Relaxed structures from a DFT study of these cases:
- (cyclopentadienyl)tris(dimethylamido)hafnium adsorbed on a full inhibitor layer of ethanethiol (bound by EtSH → C2H5S* + ½ H2; 6.3 per nm²) on bare Ru(0001)
- the reaction HfCp(NMe2)3 → C11H22HfN3* + H* (by C-H scission; HfCp(NMe2)3 = (cyclopentadienyl)tris(dimethylamido)hafnium) at a full inhibitor layer of ethanethiol (bound by EtSH → C2H5S* + ½ H2; 6.3 per nm²) on bare Ru(0001)
- the reaction [C2H5S]* + HfCp(NMe2)3 → NMe2* + [C2H5S]Hf(C5H5)(NMe2)2 (HfCp(NMe2)3 = (cyclopentadienyl)tris(dimethylamido)hafnium) at a full inhibitor layer of ethanethiol (bound by EtSH → C2H5S* + ½ H2; 6.3 per nm²) on bare Ru(0001)
- the reaction HfCp(NMe2)3 → Hf(C5H5)(NMe2)2* + NMe2* (HfCp(NMe2)3 = (cyclopentadienyl)tris(dimethylamido)hafnium) at a full inhibitor layer of ethanethiol (bound by EtSH → C2H5S* + ½ H2; 6.3 per nm²) on bare Ru(0001)
- (cyclopentadienyl)tris(dimethylamido)hafnium adsorbed on a full inhibitor layer of ethanethiol (bound by EtSH → C2H5S* + ½ H2; 6.3 per nm²), less one molecule per cell, on bare Ru(0001)
- the reaction HfCp(NMe2)3 → C11H22HfN3* + H* (by C-H scission; HfCp(NMe2)3 = (cyclopentadienyl)tris(dimethylamido)hafnium) at a full inhibitor layer of ethanethiol (bound by EtSH → C2H5S* + ½ H2; 6.3 per nm²), less one molecule per cell, on bare Ru(0001)
- the reaction [C2H5S]* + HfCp(NMe2)3 → NMe2* + [C2H5S]Hf(C5H5)(NMe2)2 (HfCp(NMe2)3 = (cyclopentadienyl)tris(dimethylamido)hafnium) at a full inhibitor layer of ethanethiol (bound by EtSH → C2H5S* + ½ H2; 6.3 per nm²), less one molecule per cell, on bare Ru(0001)
- the reaction HfCp(NMe2)3 → Hf(C5H5)(NMe2)2* + NMe2* (HfCp(NMe2)3 = (cyclopentadienyl)tris(dimethylamido)hafnium) at a full inhibitor layer of ethanethiol (bound by EtSH → C2H5S* + ½ H2; 6.3 per nm²), less one molecule per cell, on bare Ru(0001)

They can include metastable forms and reference structures, such as a clean host or a free molecule. Learned potentials proposed many of the starting structures, and made any amorphous part.

A slab (C29H68HfN3Ru100S9), relaxed in r2SCAN+rVV10 with the first 50 atoms held:
210
Lattice="13.485 0 0 -6.7425 11.6784 0 0 0 32.5" pbc="T T F"
Ru 0 1.557 6
Ru 2.697 1.557 6
Ru 5.394 1.557 6
Ru 8.091 1.557 6
Ru 10.788 1.557 6
Ru -1.349 3.893 6
Ru 1.348 3.893 6
Ru 4.045 3.893 6
Ru 6.742 3.893 6
Ru 9.439 3.893 6
Ru -2.697 6.229 6
Ru 0 6.229 6
Ru 2.697 6.229 6
Ru 5.394 6.229 6
Ru 8.091 6.229 6
Ru -4.046 8.564 6
Ru -1.349 8.564 6
Ru 1.348 8.564 6
Ru 4.045 8.564 6
Ru 6.742 8.564 6
Ru -5.394 10.9 6
Ru -2.697 10.9 6
Ru 0 10.9 6
Ru 2.697 10.9 6
Ru 5.394 10.9 6
Ru 1.348 0.779 8.126
Ru 4.045 0.779 8.126
Ru 6.742 0.779 8.126
Ru 9.439 0.779 8.126
Ru 12.136 0.779 8.126
Ru 0 3.114 8.126
Ru 2.697 3.114 8.126
Ru 5.394 3.114 8.126
Ru 8.091 3.114 8.126
Ru 10.788 3.114 8.126
Ru -1.349 5.45 8.126
Ru 1.348 5.45 8.126
Ru 4.045 5.45 8.126
Ru 6.742 5.45 8.126
Ru 9.439 5.45 8.126
Ru -2.697 7.786 8.126
Ru 0 7.786 8.126
Ru 2.697 7.786 8.126
Ru 5.394 7.786 8.126
Ru 8.091 7.786 8.126
Ru -4.046 10.121 8.126
Ru -1.349 10.121 8.126
Ru 1.348 10.121 8.126
Ru 4.045 10.121 8.126
Ru 6.742 10.121 8.126
Ru 10.79 1.547 10.25
Ru -0.01 1.558 10.238
Ru 8.087 1.559 10.248
Ru 1.349 3.887 10.242
Ru 4.051 3.886 10.233
Ru 6.737 3.887 10.235
Ru -2.681 6.215 10.235
Ru -0.007 6.214 10.237
Ru 2.701 6.224 10.235
Ru 5.389 6.233 10.249
Ru 8.091 6.219 10.242
Ru -4.041 8.56 10.225
Ru -1.351 8.557 10.246
Ru 4.049 8.565 10.247
Ru 6.74 8.56 10.231
Ru -2.7 10.9 10.24
Ru -0.001 10.902 10.236
Ru 5.384 10.901 10.245
Ru 2.695 1.561 10.261
Ru 5.393 1.564 10.26
Ru -1.35 3.928 10.301
Ru 9.433 3.89 10.253
Ru 1.356 8.56 10.254
Ru -5.392 10.903 10.251
Ru 2.705 10.898 10.25
Ru 1.332 0.782 12.31
Ru 4.001 0.756 12.329
Ru 6.725 0.792 12.319
Ru 9.442 0.798 12.323
Ru 12.119 0.76 12.303
Ru -0.001 3.119 12.321
Ru 2.71 3.124 12.327
Ru 5.418 3.112 12.335
Ru 8.1 3.095 12.329
Ru 10.768 3.121 12.309
Ru 6.777 5.423 12.271
Ru 9.378 5.438 12.314
Ru 1.362 5.452 12.276
Ru 4.053 5.467 12.315
Ru -2.708 7.826 12.297
Ru 0.022 7.806 12.309
Ru 2.743 7.805 12.327
Ru 5.426 7.762 12.319
Ru 8.114 7.779 12.288
Ru -4.017 10.135 12.308
Ru -1.337 10.11 12.297
Ru 1.35 10.122 12.302
Ru 4.025 10.126 12.342
Ru 6.742 10.124 12.295
Ru -1.317 5.429 12.612
S -0.153 1.592 14.044
S 4.095 3.936 14.032
S -2.939 6.342 14
S 6.834 8.563 13.997
S -0.041 10.894 14.032
S 0.322 6.311 14.067
S 9.318 2.249 14.162
S 3.6 8.823 14.285
S -3.349 11.166 14.286
H -5.566 11.041 15.19
H 7.31 1.609 15.263
H 1.374 3.92 15.398
H 1.472 8.972 15.37
H 2.336 10.51 15.415
H 4.587 11.609 15.413
H 5.372 6.591 15.47
C -4.651 11.511 15.549
H 1.934 0.91 15.575
C 8.161 2.194 15.617
H -1.915 9.185 15.561
C 2.434 9.437 15.572
H 11.865 2.37 15.734
H 7.063 6.156 15.732
H 2.042 6.34 15.674
C -0.844 1.601 15.767
H 4.748 1.799 15.82
H 7.826 3.222 15.768
C 4.48 3.929 15.845
C 1.005 6.007 15.766
C -2.864 6.365 15.839
C 6.642 8.276 15.803
C -0.478 10.756 15.836
H 5.523 4.242 15.901
H 10.773 4.226 15.982
H -0.319 8.607 16.036
H -1.215 11.544 15.989
C 12.071 0.253 16.148
C 0.881 4.55 16.143
H -1.833 6.626 16.088
C 6.265 6.835 16.05
H -3.514 7.195 16.129
H 5.847 8.956 16.113
H -0.169 4.256 16.187
H 9.14 4.846 16.186
C -1.049 9.401 16.188
H 6.109 11.172 16.194
H 3.853 4.696 16.306
H 7.583 8.575 16.272
H -0.039 1.92 16.433
C 4.263 2.557 16.44
C 10.189 5.04 16.417
H 0.429 10.993 16.393
H 3.201 2.316 16.492
H 0.478 6.665 16.463
H 9.246 0.626 16.631
C 8.818 1.607 16.846
H -4.017 9.892 16.846
C -4.22 10.964 16.897
C 2.947 9.105 16.96
H 11.599 0.319 17.134
H 1.329 4.369 17.126
H 6.05 6.668 17.11
H 3.125 8.032 17.073
H 9.617 2.251 17.222
H -1.359 9.395 17.239
H 3.885 9.623 17.173
H -3.313 11.454 17.258
H 4.678 2.507 17.451
H 10.319 5.032 17.504
H 8.08 1.484 17.644
H -5.007 11.12 17.642
H 2.218 9.407 17.72
H 8.332 6.933 17.845
H 7.107 3.433 18.222
H -0.741 5.55 18.323
H -1.746 3.277 18.385
H 7.109 5.189 18.372
H -2.642 7.644 18.409
C 8.691 7.269 18.806
C 7.053 4.264 18.941
C -3.467 7.643 19.105
H 6.056 4.211 19.41
C -0.918 5.564 19.411
C -1.968 3.434 19.454
H 10.607 2.877 19.685
H -0.964 6.604 19.735
N -2.122 4.845 19.765
N 8.109 4.183 19.927
H -0.033 5.109 19.881
H 8.143 2.063 19.961
H -1.141 2.987 20.025
C 7.923 7.386 19.991
H 6.872 7.157 20.091
Hf 9.567 5.525 20.472
C -3.406 7.986 20.475
C 8.01 2.918 20.64
C 8.781 7.831 21.023
H -2.526 8.301 21.017
H 7.021 2.804 21.112
H 8.766 2.849 21.424
H 8.502 8.01 22.051
N 9.78 5.063 22.446
H -1.649 4.693 22.531
H 7.714 5.348 22.725
C -2.504 4.786 23.201
C 8.622 5.164 23.309
H 10.888 3.848 23.77
H 8.46 4.234 23.874
H -2.284 5.58 23.932
H 8.719 5.978 24.046

A slab (C29H68HfN3Ru100S9), relaxed in r2SCAN+rVV10 with the first 50 atoms held:
210
Lattice="13.485 0 0 -6.7425 11.6784 0 0 0 32.5" pbc="T T F"
Ru 0 1.557 6
Ru 2.697 1.557 6
Ru 5.394 1.557 6
Ru 8.091 1.557 6
Ru 10.788 1.557 6
Ru -1.349 3.893 6
Ru 1.348 3.893 6
Ru 4.045 3.893 6
Ru 6.742 3.893 6
Ru 9.439 3.893 6
Ru -2.697 6.229 6
Ru 0 6.229 6
Ru 2.697 6.229 6
Ru 5.394 6.229 6
Ru 8.091 6.229 6
Ru -4.046 8.564 6
Ru -1.349 8.564 6
Ru 1.348 8.564 6
Ru 4.045 8.564 6
Ru 6.742 8.564 6
Ru -5.394 10.9 6
Ru -2.697 10.9 6
Ru 0 10.9 6
Ru 2.697 10.9 6
Ru 5.394 10.9 6
Ru 1.348 0.779 8.126
Ru 4.045 0.779 8.126
Ru 6.742 0.779 8.126
Ru 9.439 0.779 8.126
Ru 12.136 0.779 8.126
Ru 0 3.114 8.126
Ru 2.697 3.114 8.126
Ru 5.394 3.114 8.126
Ru 8.091 3.114 8.126
Ru 10.788 3.114 8.126
Ru -1.349 5.45 8.126
Ru 1.348 5.45 8.126
Ru 4.045 5.45 8.126
Ru 6.742 5.45 8.126
Ru 9.439 5.45 8.126
Ru -2.697 7.786 8.126
Ru 0 7.786 8.126
Ru 2.697 7.786 8.126
Ru 5.394 7.786 8.126
Ru 8.091 7.786 8.126
Ru -4.046 10.121 8.126
Ru -1.349 10.121 8.126
Ru 1.348 10.121 8.126
Ru 4.045 10.121 8.126
Ru 6.742 10.121 8.126
Ru -0.012 1.562 10.238
Ru 8.092 1.553 10.244
Ru -1.344 3.907 10.248
Ru 1.356 3.893 10.24
Ru 4.051 3.892 10.238
Ru 6.737 3.885 10.249
Ru 9.433 3.894 10.247
Ru -2.689 6.224 10.232
Ru 0.006 6.229 10.248
Ru 8.085 6.224 10.235
Ru -4.039 8.558 10.234
Ru 4.046 8.567 10.248
Ru 6.741 8.564 10.228
Ru -2.697 10.899 10.245
Ru -0.006 10.899 10.24
Ru 2.698 10.896 10.244
Ru 5.387 10.91 10.246
Ru 10.788 1.548 10.254
Ru 2.697 1.564 10.263
Ru 5.392 1.562 10.258
Ru 2.693 6.228 10.255
Ru 5.384 6.232 10.25
Ru -1.349 8.562 10.264
Ru 1.354 8.559 10.261
Ru -5.389 10.901 10.25
Ru 1.338 0.788 12.307
Ru 4.003 0.76 12.332
Ru 6.734 0.81 12.321
Ru 9.44 0.807 12.325
Ru 12.126 0.772 12.324
Ru -0.004 3.142 12.302
Ru 2.702 3.13 12.331
Ru 5.414 3.114 12.335
Ru 8.071 3.114 12.281
Ru 10.734 3.112 12.31
Ru -1.374 5.442 12.336
Ru 6.768 5.431 12.275
Ru 9.374 5.43 12.313
Ru 1.314 5.459 12.317
Ru 4.058 5.476 12.326
Ru -2.709 7.805 12.317
Ru 0.043 7.765 12.346
Ru 2.741 7.824 12.345
Ru 5.423 7.77 12.316
Ru 8.109 7.782 12.286
Ru -4.019 10.137 12.311
Ru -1.336 10.107 12.313
Ru 1.352 10.127 12.31
Ru 4.032 10.14 12.32
Ru 6.746 10.127 12.297
S -0.083 1.648 14.03
S 4.118 3.938 14.042
S -2.809 6.193 14.004
S 6.832 8.559 13.996
S -0.025 10.923 14.025
S 9.817 2.092 14.263
S 0.493 6.377 14.282
S 3.623 8.949 14.287
S -3.334 11.158 14.283
H 7.481 2.328 14.919
H 8.373 3.846 15.147
H -5.553 11.082 15.203
C 8.413 2.762 15.295
H 2.726 6.543 15.261
H 2.502 10.792 15.341
H 1.592 9.284 15.507
H 2.008 0.918 15.612
H 6.737 6.133 15.564
H 5.12 6.826 15.631
H -1.853 9.18 15.625
C 2.577 9.732 15.589
C -4.619 11.515 15.56
H -1.292 2.745 15.736
H 5.794 4.011 15.72
H 1.817 4.245 15.748
H 10.755 4.611 15.746
C 1.725 6.397 15.67
H 11.502 0.304 15.773
H 4.671 1.712 15.754
C -0.575 1.925 15.797
C 4.717 3.858 15.798
C -2.654 5.702 15.767
C 6.689 8.272 15.81
C -0.439 10.785 15.827
H -1.635 5.981 16.045
H -0.219 8.625 15.95
H -1.207 11.541 15.983
C 6.123 6.893 16.055
H 7.694 8.409 16.215
H 6.032 9.062 16.178
C -0.944 9.405 16.185
H 0.321 2.271 16.319
H 4.271 4.701 16.326
H 8.774 6.107 16.275
H 1.472 7.241 16.316
C 12.299 0.686 16.415
C 4.37 2.525 16.419
C 1.577 5.08 16.411
H 0.463 11.07 16.372
H 3.296 2.439 16.59
C 9.776 6.347 16.634
H -3.595 7.435 16.635
H 6.298 11.576 16.552
C 8.661 2.386 16.744
H 8.809 1.308 16.848
H 0.553 4.942 16.765
H -4.005 9.85 16.799
C -4.186 10.924 16.889
C 3.188 9.507 16.96
H 9.55 2.885 17.142
H 6.079 6.671 17.126
H 4.146 10.02 17.056
H 3.352 8.445 17.155
H 2.24 5.045 17.283
H -1.159 9.363 17.258
H -3.265 11.384 17.255
H 11.871 0.929 17.392
H 4.88 2.406 17.38
H 7.805 2.673 17.362
H -4.959 11.073 17.65
H 9.871 5.992 17.666
H 2.524 9.895 17.74
H -0.661 6.792 17.949
H -1.581 4.439 18.032
H 7.42 4.695 18.409
H 8.275 8.177 18.745
H -2.636 8.852 18.805
C -0.63 6.722 19.048
C -1.544 4.528 19.13
H 7.27 6.301 19.122
H 0.352 6.3 19.31
C 7.4 5.247 19.362
H -0.674 7.734 19.449
H 11.153 3.888 19.535
H -0.577 4.114 19.455
N -1.702 5.905 19.569
C -4.618 8.313 19.638
H 8.753 2.96 19.669
C -3.257 8.678 19.669
H 6.504 4.911 19.907
N 8.601 5.028 20.14
C 8.667 3.629 20.538
Hf -3.368 6.314 20.681
C 8.422 8.156 20.974
C -2.852 8.749 21.022
H 7.758 3.333 21.084
H 9.523 3.449 21.191
H 7.429 7.865 21.283
H -1.861 8.989 21.381
C -3.972 8.431 21.831
H -0.754 5.205 22.086
N -2.801 5.45 22.436
C -1.478 5.088 22.894
H -3.984 8.393 22.91
H 8.698 5.545 23.123
H -1.446 4.043 23.237
C 9.698 5.286 23.485
H -1.151 5.711 23.741
H 9.657 4.245 23.839
H 9.914 5.918 24.361

A slab (C18H45Ru100S9), relaxed in r2SCAN+rVV10 with the first 50 atoms held:
172
Lattice="13.485 0 0 -6.7425 11.6784 0 0 0 25" pbc="T T F"
Ru 0 1.557 6
Ru 2.697 1.557 6
Ru 5.394 1.557 6
Ru 8.091 1.557 6
Ru 10.788 1.557 6
Ru -1.349 3.893 6
Ru 1.348 3.893 6
Ru 4.045 3.893 6
Ru 6.742 3.893 6
Ru 9.439 3.893 6
Ru -2.697 6.229 6
Ru 0 6.229 6
Ru 2.697 6.229 6
Ru 5.394 6.229 6
Ru 8.091 6.229 6
Ru -4.046 8.564 6
Ru -1.349 8.564 6
Ru 1.348 8.564 6
Ru 4.045 8.564 6
Ru 6.742 8.564 6
Ru -5.394 10.9 6
Ru -2.697 10.9 6
Ru 0 10.9 6
Ru 2.697 10.9 6
Ru 5.394 10.9 6
Ru 1.348 0.779 8.126
Ru 4.045 0.779 8.126
Ru 6.742 0.779 8.126
Ru 9.439 0.779 8.126
Ru 12.136 0.779 8.126
Ru 0 3.114 8.126
Ru 2.697 3.114 8.126
Ru 5.394 3.114 8.126
Ru 8.091 3.114 8.126
Ru 10.788 3.114 8.126
Ru -1.349 5.45 8.126
Ru 1.348 5.45 8.126
Ru 4.045 5.45 8.126
Ru 6.742 5.45 8.126
Ru 9.439 5.45 8.126
Ru -2.697 7.786 8.126
Ru 0 7.786 8.126
Ru 2.697 7.786 8.126
Ru 5.394 7.786 8.126
Ru 8.091 7.786 8.126
Ru -4.046 10.121 8.126
Ru -1.349 10.121 8.126
Ru 1.348 10.121 8.126
Ru 4.045 10.121 8.126
Ru 6.742 10.121 8.126
Ru -0.003 1.547 10.218
Ru 8.096 1.546 10.227
Ru 10.783 1.545 10.242
Ru 5.402 1.567 10.241
Ru -1.351 3.89 10.237
Ru 4.044 3.892 10.234
Ru 6.747 3.892 10.249
Ru 0.005 6.227 10.219
Ru 2.703 6.227 10.24
Ru 5.402 6.237 10.229
Ru -1.338 8.563 10.238
Ru 1.358 8.559 10.25
Ru 4.041 8.565 10.237
Ru 6.752 8.552 10.234
Ru -2.689 10.893 10.245
Ru -0.003 10.904 10.227
Ru 2.671 1.545 10.262
Ru 1.35 3.881 10.255
Ru 9.439 3.884 10.251
Ru -2.695 6.229 10.253
Ru 8.095 6.243 10.271
Ru -4.05 8.552 10.272
Ru -5.403 10.911 10.3
Ru 2.702 10.9 10.253
Ru 5.398 10.895 10.265
Ru 12.068 0.747 12.321
Ru 4.03 0.782 12.287
Ru 6.74 0.803 12.304
Ru 9.477 0.806 12.287
Ru -0.015 3.131 12.3
Ru 5.406 3.098 12.301
Ru 8.103 3.096 12.315
Ru 10.777 3.107 12.277
Ru 2.727 3.158 12.319
Ru -1.35 5.426 12.309
Ru 4.059 5.438 12.298
Ru 6.752 5.397 12.324
Ru 9.484 5.387 12.308
Ru 1.36 5.45 12.304
Ru -2.699 7.803 12.305
Ru 0 7.779 12.297
Ru 2.741 7.803 12.321
Ru 5.421 7.759 12.275
Ru -4.018 10.123 12.309
Ru -1.348 10.11 12.316
Ru 1.348 10.125 12.305
Ru 6.728 10.106 12.33
Ru 4.006 10.119 12.356
Ru 1.382 0.754 12.558
Ru 8.178 7.759 12.558
S -0.236 1.65 13.999
S -0.028 6.251 14.001
S -0.051 10.979 14.025
S 6.616 8.448 14.074
S 2.919 0.151 14.191
S 3.827 4.084 14.164
S 7.896 4.482 14.178
S -3.754 7.402 14.319
S 3.477 8.8 14.32
H 1.24 8.797 15.216
H 2.687 5.828 15.327
H -2.985 9.425 15.34
H 6.18 3.365 15.438
H 2.135 2.003 15.507
H 7.731 2.504 15.496
H 5.632 6.842 15.498
H -4.727 9.284 15.487
H 4.713 11.468 15.459
C 7.254 3.477 15.605
H 1.931 4.257 15.645
C 2.882 4.792 15.608
C -3.789 8.739 15.599
C 2.186 9.198 15.581
H 2.106 10.284 15.626
H 5.796 0.762 15.663
C 2.853 1.212 15.721
H -2.083 5.063 15.744
H 7.399 6.885 15.69
C 6.493 7.492 15.669
C -0.706 1.456 15.778
H 3.84 1.67 15.789
C -0.393 6.394 15.805
H 6.372 11.004 15.782
C -0.24 11.616 15.765
H 11.97 2.179 15.904
H -0.974 7.315 15.884
H 7.48 0.353 16.019
C 12.336 0.04 16.056
H -0.552 4.278 16.149
C -1.148 5.18 16.297
H 0.567 6.532 16.309
H 0.147 1.768 16.384
H -1.668 10.169 16.48
H 4.619 5.217 16.822
H 2.858 7.558 16.832
H 5.441 8.996 16.784
H 0.003 9.752 16.841
C -0.701 10.579 16.763
H -5.189 11.563 16.838
C 7.581 4.127 16.933
C 3.672 4.678 16.895
C 6.322 8.366 16.888
C 2.582 8.611 16.925
C 2.506 0.405 16.953
H 8.656 4.284 17.041
H 7.087 5.095 17.038
C -3.629 8.141 16.984
H 3.896 3.637 17.138
H -2.669 7.636 17.095
H 7.186 9.01 17.056
H 5.363 11.595 17.119
H 9.074 7.408 17.195
H -3.472 11.335 17.162
H -1.374 5.274 17.364
H 3.434 9.139 17.355
H 1.756 8.681 17.64
H 3.104 5.105 17.728
H -3.687 8.924 17.746
H 2.431 1.062 17.825
H 7.243 3.489 17.756
H 6.19 7.74 17.777
H -0.801 11.034 17.754

A slab (C29H68HfN3Ru100S9), relaxed in r2SCAN+rVV10 with the first 50 atoms held:
210
Lattice="13.485 0 0 -6.7425 11.6784 0 0 0 32.5" pbc="T T F"
Ru 0 1.557 6
Ru 2.697 1.557 6
Ru 5.394 1.557 6
Ru 8.091 1.557 6
Ru 10.788 1.557 6
Ru -1.349 3.893 6
Ru 1.348 3.893 6
Ru 4.045 3.893 6
Ru 6.742 3.893 6
Ru 9.439 3.893 6
Ru -2.697 6.229 6
Ru 0 6.229 6
Ru 2.697 6.229 6
Ru 5.394 6.229 6
Ru 8.091 6.229 6
Ru -4.046 8.564 6
Ru -1.349 8.564 6
Ru 1.348 8.564 6
Ru 4.045 8.564 6
Ru 6.742 8.564 6
Ru -5.394 10.9 6
Ru -2.697 10.9 6
Ru 0 10.9 6
Ru 2.697 10.9 6
Ru 5.394 10.9 6
Ru 1.348 0.779 8.126
Ru 4.045 0.779 8.126
Ru 6.742 0.779 8.126
Ru 9.439 0.779 8.126
Ru 12.136 0.779 8.126
Ru 0 3.114 8.126
Ru 2.697 3.114 8.126
Ru 5.394 3.114 8.126
Ru 8.091 3.114 8.126
Ru 10.788 3.114 8.126
Ru -1.349 5.45 8.126
Ru 1.348 5.45 8.126
Ru 4.045 5.45 8.126
Ru 6.742 5.45 8.126
Ru 9.439 5.45 8.126
Ru -2.697 7.786 8.126
Ru 0 7.786 8.126
Ru 2.697 7.786 8.126
Ru 5.394 7.786 8.126
Ru 8.091 7.786 8.126
Ru -4.046 10.121 8.126
Ru -1.349 10.121 8.126
Ru 1.348 10.121 8.126
Ru 4.045 10.121 8.126
Ru 6.742 10.121 8.126
Ru -0.003 1.548 10.212
Ru 8.093 1.547 10.246
Ru 10.778 1.543 10.23
Ru 5.399 1.566 10.241
Ru -1.355 3.886 10.235
Ru 4.046 3.892 10.246
Ru 9.44 3.889 10.245
Ru -2.7 6.222 10.244
Ru 0.007 6.228 10.21
Ru 2.707 6.224 10.239
Ru -1.347 8.563 10.228
Ru 1.356 8.562 10.247
Ru 4.049 8.559 10.244
Ru 6.746 8.555 10.23
Ru -2.689 10.891 10.242
Ru -0.007 10.902 10.23
Ru 2.675 1.547 10.263
Ru 1.354 3.884 10.253
Ru 6.746 3.886 10.251
Ru 5.414 6.227 10.262
Ru 8.087 6.234 10.266
Ru -4.062 8.553 10.278
Ru -5.396 10.915 10.283
Ru 2.696 10.902 10.257
Ru 5.395 10.902 10.254
Ru 4.027 0.778 12.297
Ru 6.723 0.779 12.313
Ru 9.479 0.801 12.287
Ru 12.074 0.756 12.316
Ru -0.006 3.134 12.283
Ru 5.4 3.106 12.281
Ru 10.755 3.1 12.283
Ru 2.73 3.167 12.329
Ru -1.34 5.43 12.335
Ru 4.048 5.433 12.319
Ru 6.75 5.385 12.337
Ru 9.452 5.408 12.292
Ru 1.353 5.46 12.292
Ru -2.709 7.797 12.3
Ru -0.011 7.791 12.28
Ru 2.728 7.802 12.313
Ru 5.407 7.759 12.298
Ru -4.01 10.122 12.309
Ru -1.339 10.106 12.306
Ru 1.348 10.114 12.301
Ru 4 10.133 12.346
Ru 6.729 10.123 12.314
Ru 8.09 3.081 12.351
Ru 1.377 0.765 12.544
Ru 8.174 7.736 12.585
H -2.629 4.623 13.356
S -0.212 1.668 13.974
S -0.034 6.306 13.996
S 6.627 8.617 14.003
S -0.119 10.959 14.081
S 2.874 0.149 14.19
S 3.612 4.211 14.266
S -3.76 7.274 14.301
S 3.448 8.832 14.287
S 7.664 3.893 14.474
H 5.743 2.542 14.782
H 9.972 3.904 15.093
H 10.287 1.644 15.209
H 1.459 4.456 15.258
H 2.356 5.976 15.276
H 1.271 8.831 15.307
H -4.396 9.342 15.423
H 8.662 1.061 15.477
H 2.2 2.032 15.519
C 6.519 2.888 15.471
C 2.415 4.913 15.509
H -2.67 9.033 15.478
H -2.036 10.954 15.459
H 5.038 11.364 15.471
H 5.304 6.581 15.593
C -3.649 8.576 15.625
C 2.228 9.26 15.599
H 2.121 10.344 15.607
C 2.911 1.23 15.712
H 3.904 1.677 15.716
C -0.998 11.154 15.717
C -0.504 1.445 15.773
H 7.093 2.023 15.793
C 9.16 3.854 15.826
H -1.875 4.903 15.835
C -0.469 6.521 15.779
H -1.211 7.32 15.761
C 6.412 8.396 15.816
H 6.735 11.041 15.764
H 7.025 6.326 15.863
H 5.828 0.531 15.973
C 9.53 1.497 15.993
H 12.16 2.128 15.997
H 5.538 9.01 16.036
C 12.646 0.003 16.06
C 6.173 6.946 16.148
H 0.385 1.794 16.301
H 5.373 4.498 16.278
H 0.435 6.881 16.278
H 7.284 8.822 16.312
H 9.047 4.799 16.359
C -1.023 5.266 16.409
H -0.277 4.471 16.454
C 5.956 3.656 16.634
H -0.556 9.211 16.565
H 9.908 0.754 16.705
N 9.222 2.751 16.681
C -0.526 10.265 16.843
H 2.961 7.66 16.867
C 2.721 8.724 16.933
C 2.631 0.461 16.987
C 2.773 4.68 16.963
C -3.787 7.951 16.999
H -5.081 11.641 16.961
H 8.743 7.433 17.1
H 5.694 11.53 17.124
H 5.302 3.019 17.237
H 2.942 3.623 17.182
H 5.989 6.826 17.222
H -3 7.217 17.186
H 0.492 10.503 17.15
H -3.352 11.375 17.164
H 6.756 4.03 17.274
H 3.663 5.234 17.264
H 3.625 9.246 17.261
H -1.358 5.479 17.43
H 1.945 5.023 17.594
H 1.96 8.848 17.71
H -1.176 10.402 17.714
H 2.638 1.141 17.846
H -3.729 8.716 17.781
H 6.71 1.064 17.854
H -0.641 2.048 18.205
H -1.687 3.471 18.212
H 7.494 5.166 18.717
C 7.16 1.285 18.808
C -1.345 2.625 18.816
Hf 9.239 2.671 18.791
H 8.552 6.511 19.115
H 1.816 11.259 19.112
N 11.024 1.805 19.256
H 12.291 0.131 19.377
H 6.188 3.206 19.384
N 9.414 4.611 19.412
C 8.264 5.496 19.416
C 8.128 0.503 19.475
C 6.887 2.419 19.614
H -0.776 3.033 19.666
H -2.661 6.126 19.836
C 11.516 0.645 19.963
C 10.457 5.173 20.246
H 3.98 11.606 20.157
H -2.18 4.496 20.336
H 7.806 5.569 20.417
C 8.452 1.157 20.691
C 7.679 2.331 20.78
H 11.977 0.918 20.925
H 10.087 5.381 21.262
H 9.171 0.825 21.423
H 7.712 3.056 21.58
